Relaxed structures: Pm-3m BaNbO3(110) on Pnma TiSi(001)

5 cells of BaNbO3(110) on 5 of TiSi(001), with [1-1-2] along [120]; the film is strained by +3.4% and −3.5% in the plane and −0.1% along its normal. The learned potential PET-MAD placed the film on the substrate, for up to three pairs of terminations. DFT then relaxed up to 6 Å on each side of the interface, with the rest of the substrate held and the rest of the film rigid, and the same atoms of each slab alone.

The interface (20 Ba, 20 Nb, 60 O, 50 Si and 50 Ti atoms), relaxed in r2SCAN+rVV10:
200
Lattice="-7.2539 6.4998 0 -10.8808 -6.4998 0 0 0 38.4" pbc="T T F"
Si -15.416 0.216 7.375
Si -11.789 0.216 7.375
Si -8.162 0.216 7.375
Si -4.535 0.216 7.375
Si -0.908 0.216 7.375
Ti -9.977 -4.592 7.473
Ti -13.604 1.908 7.473
Ti -9.977 1.908 7.473
Ti -6.35 1.908 7.473
Ti -2.723 1.908 7.473
Si -11.79 -2.946 8.3
Si -8.163 -2.946 8.3
Si -11.79 3.554 8.3
Si -8.163 3.554 8.3
Si -4.536 3.554 8.3
Ti -13.603 -1.117 8.535
Ti -9.976 -1.117 8.535
Ti -6.349 -1.117 8.535
Ti -2.722 -1.117 8.535
Ti -6.349 5.382 8.535
Ti -11.789 -5.337 9.823
Ti -15.416 1.163 9.823
Ti -11.789 1.163 9.823
Ti -8.162 1.163 9.823
Ti -4.535 1.163 9.823
Si -13.602 -3.519 9.857
Si -9.975 -3.519 9.857
Si -6.348 -3.519 9.857
Si -9.975 2.981 9.857
Si -6.348 2.981 9.857
Si -17.229 -0.286 10.934
Si -13.602 -0.286 10.934
Si -9.975 -0.286 10.934
Si -6.348 -0.286 10.934
Si -2.721 -0.286 10.934
Ti -15.415 -2.097 10.982
Ti -11.788 -2.097 10.982
Ti -8.161 -2.097 10.982
Ti -4.534 -2.097 10.982
Ti -8.161 4.403 10.982
Ti -9.974 -4.393 12.27
Ti -13.601 2.107 12.27
Ti -9.974 2.107 12.27
Ti -6.347 2.107 12.27
Ti -2.72 2.107 12.27
Si -15.415 0.286 12.353
Si -11.787 0.286 12.353
Si -8.161 0.286 12.353
Si -4.534 0.286 12.353
Si -0.907 0.286 12.353
Si -11.787 -2.964 13.403
Si -8.161 -2.964 13.403
Si -11.787 3.536 13.403
Si -8.161 3.536 13.403
Si -4.534 3.536 13.403
Ti -9.971 -1.151 13.485
Ti -6.344 -1.152 13.477
Ti -2.721 -1.15 13.489
Ti -13.595 -1.134 13.51
Ti -6.352 5.362 13.505
Ti -11.807 -5.337 14.778
Si -6.323 -3.557 14.839
Si -13.617 -3.515 14.824
Si -9.972 -3.538 14.809
Ti -15.394 1.129 14.768
Ti -11.76 1.11 14.801
Ti -8.174 1.14 14.8
Ti -4.558 1.164 14.782
Si -6.359 2.992 14.849
Si -9.955 2.953 14.931
Ti -8.149 -2.129 15.938
Ti -4.516 -1.999 15.853
Si -9.97 -0.334 15.938
Si -6.37 -0.28 15.876
Si -17.243 -0.222 15.93
Si -2.717 -0.227 15.906
Ti -11.797 -2.169 16.024
Ti -15.434 -2.078 15.982
Si -13.575 -0.316 15.969
Ti -8.148 4.432 16.036
Ti -10.084 -4.334 17.164
Ti -13.413 2.02 17.204
Ti -6.433 2.144 17.214
Ti -2.844 2.199 17.185
Si -8.138 0.171 17.428
Si -4.604 0.312 17.387
Si -15.386 0.437 17.367
Si -11.706 0.102 17.531
Si -0.985 0.408 17.5
Ti -9.86 1.993 17.851
Si -11.747 3.509 18.095
Si -8.025 -3.349 18.315
Ti -9.768 -1.616 18.344
Ti -6.43 -1.459 18.321
Ti -2.734 -1.239 18.395
Si -4.677 3.557 18.504
Ti -6.293 5.632 18.505
Si -11.996 -3.081 18.564
Ti -13.727 -1.182 18.569
Si -7.99 3.638 18.591
O -10.061 1.602 19.841
O -16.284 0.155 20.012
O -3.528 -0.924 20.076
O -4.532 2.84 20.061
O -9.709 -1.812 20.228
Nb -13.585 -3.161 20.755
O -14.017 -1.151 20.752
Nb -7.89 -1.805 20.867
Ba -10.445 -4.356 21.047
Nb -14.735 0.72 21.082
Ba -5.36 0.678 21.094
O -2.322 1.369 21.149
Nb -8.768 2.014 21.135
O -7.659 -3.812 21.162
Ba -11.387 -0.349 21.163
O -8.016 0.192 21.173
Ba -11.937 3.342 21.161
Nb -2.117 -0.552 21.344
Ba -6.132 4.481 21.381
O -8.958 3.953 21.487
O -12.249 -2.751 22.406
O -6.4 -1.567 22.553
O -0.608 -0.221 22.617
O -13.101 1.092 22.567
O -10.089 1.663 22.639
O -7.145 2.322 22.638
O -3.528 -0.875 22.732
O -15.873 0.325 22.696
O -4.294 3.013 22.736
O -9.376 -2.153 22.795
O -10.506 -4.471 24.034
Ba -7.591 -3.799 23.989
Nb -10.828 -2.507 23.99
Ba -14.098 -1.267 23.997
Ba -8.298 0.051 23.992
Ba -2.498 1.452 24.016
Nb -5.063 -1.24 24.072
O -11.283 -0.58 24.064
Nb -17.372 0.078 24.107
O -5.41 0.712 24.092
Nb -11.627 1.365 24.065
Nb -5.757 2.649 24.06
O -11.937 3.318 24.076
Ba -9.043 3.921 24.124
O -6.161 4.605 24.123
O -12.319 -2.86 25.502
O -9.418 -2.209 25.502
O -6.516 -1.56 25.502
O -3.615 -0.91 25.502
O -0.713 -0.26 25.502
O -15.946 0.39 25.502
O -13.045 1.04 25.502
O -10.143 1.69 25.502
O -7.242 2.34 25.502
O -4.34 2.99 25.502
Ba -10.478 -4.479 26.96
O -7.604 -3.832 26.956
Nb -13.774 -3.184 26.96
Nb -7.97 -1.884 26.96
O -14.132 -1.232 26.956
Ba -11.203 -0.579 26.96
Nb -2.167 -0.584 26.96
O -8.329 0.068 26.956
Nb -14.499 0.716 26.96
Ba -5.4 0.721 26.96
O -2.526 1.368 26.956
Nb -8.696 2.015 26.96
Ba -11.929 3.321 26.96
O -9.054 3.968 26.956
Ba -6.126 4.62 26.96
O -12.27 -2.858 28.312
O -6.466 -1.559 28.312
O -0.663 -0.259 28.312
O -12.995 1.041 28.312
O -7.192 2.341 28.312
O -9.375 -2.186 28.417
O -3.572 -0.886 28.417
O -15.904 0.414 28.417
O -10.101 1.714 28.417
O -4.298 3.014 28.417
O -10.453 -4.468 29.852
Nb -11.108 -2.553 29.882
Nb -5.305 -1.253 29.882
O -11.178 -0.569 29.852
Nb -17.637 0.047 29.882
O -5.375 0.731 29.852
Nb -11.834 1.347 29.882
Nb -6.031 2.647 29.882
O -11.904 3.331 29.852
O -6.101 4.631 29.852
Ba -7.746 -3.799 29.972
Ba -14.274 -1.199 29.972
Ba -8.471 0.101 29.972
Ba -2.668 1.401 29.972
Ba -9.197 4.001 29.972
O -12.457 -2.841 31.068
O -6.654 -1.54 31.068
O -0.851 -0.24 31.068
O -13.183 1.059 31.068
O -7.38 2.359 31.068

The strained slab of Pm-3m BaNbO3(110) alone (20 Ba, 20 Nb and 60 O atoms), relaxed in r2SCAN+rVV10:
100
Lattice="-7.2539 6.4998 0 -10.8808 -6.4998 0 0 0 25.6" pbc="T T F"
O -9.552 -2.17 7.248
O -3.751 -0.87 7.25
O -16.08 0.43 7.249
O -10.278 1.731 7.249
O -4.475 3.03 7.249
Ba -10.659 -4.432 8.322
Ba -11.385 -0.532 8.322
Ba -5.584 0.767 8.322
Ba -12.112 3.367 8.322
Ba -6.308 4.667 8.322
Nb -14.011 -3.159 8.426
Nb -8.208 -1.859 8.425
Nb -2.406 -0.558 8.426
Nb -14.736 0.741 8.426
Nb -8.934 2.042 8.426
O -7.51 -3.779 8.46
O -14.036 -1.179 8.459
O -8.236 0.122 8.46
O -2.427 1.422 8.458
O -8.958 4.023 8.459
O -12.242 -2.789 9.9
O -6.438 -1.489 9.9
O -0.635 -0.189 9.9
O -12.967 1.111 9.899
O -7.164 2.411 9.9
O -9.324 -2.172 10.022
O -3.521 -0.872 10.021
O -15.852 0.427 10.022
O -10.05 1.728 10.021
O -4.246 3.027 10.021
O -10.488 -4.449 11.343
Ba -7.571 -3.793 11.349
Nb -10.868 -2.502 11.335
Ba -14.099 -1.193 11.35
Nb -5.066 -1.203 11.336
O -11.213 -0.548 11.343
Nb -17.397 0.098 11.335
Ba -8.296 0.107 11.349
O -5.41 0.751 11.343
Nb -11.594 1.397 11.336
Ba -2.493 1.407 11.35
Nb -5.791 2.697 11.336
O -11.939 3.352 11.343
Ba -9.021 4.007 11.35
O -6.135 4.651 11.343
O -12.32 -2.83 12.798
O -9.418 -2.18 12.798
O -6.517 -1.53 12.798
O -3.615 -0.88 12.798
O -0.714 -0.23 12.798
O -15.947 0.42 12.798
O -13.045 1.07 12.798
O -10.144 1.72 12.798
O -7.242 2.37 12.798
O -4.34 3.02 12.798
Ba -10.478 -4.449 14.255
O -7.604 -3.802 14.251
Nb -13.774 -3.155 14.256
Nb -7.971 -1.855 14.256
O -14.133 -1.202 14.251
Nb -2.168 -0.555 14.256
Ba -11.204 -0.55 14.255
O -8.329 0.098 14.251
Nb -14.499 0.745 14.256
Ba -5.4 0.75 14.255
O -2.526 1.398 14.251
Nb -8.696 2.045 14.256
Ba -11.929 3.35 14.255
O -9.055 3.998 14.251
Ba -6.126 4.65 14.255
O -12.27 -2.829 15.607
O -6.467 -1.529 15.607
O -0.664 -0.229 15.607
O -12.995 1.071 15.607
O -7.192 2.371 15.607
O -9.376 -2.156 15.712
O -3.573 -0.857 15.712
O -15.904 0.443 15.712
O -10.101 1.743 15.712
O -4.298 3.043 15.712
O -10.453 -4.439 17.147
O -11.179 -0.539 17.147
O -5.376 0.761 17.147
O -11.904 3.361 17.147
O -6.101 4.661 17.147
Nb -11.109 -2.523 17.178
Nb -5.306 -1.224 17.178
Nb -17.637 0.076 17.178
Nb -11.834 1.376 17.178
Nb -6.031 2.676 17.178
Ba -7.746 -3.769 17.267
Ba -14.275 -1.169 17.267
Ba -8.472 0.131 17.267
Ba -2.668 1.43 17.267
Ba -9.197 4.03 17.267
O -12.458 -2.811 18.363
O -6.654 -1.511 18.363
O -0.851 -0.211 18.363
O -13.183 1.089 18.363
O -7.38 2.389 18.363
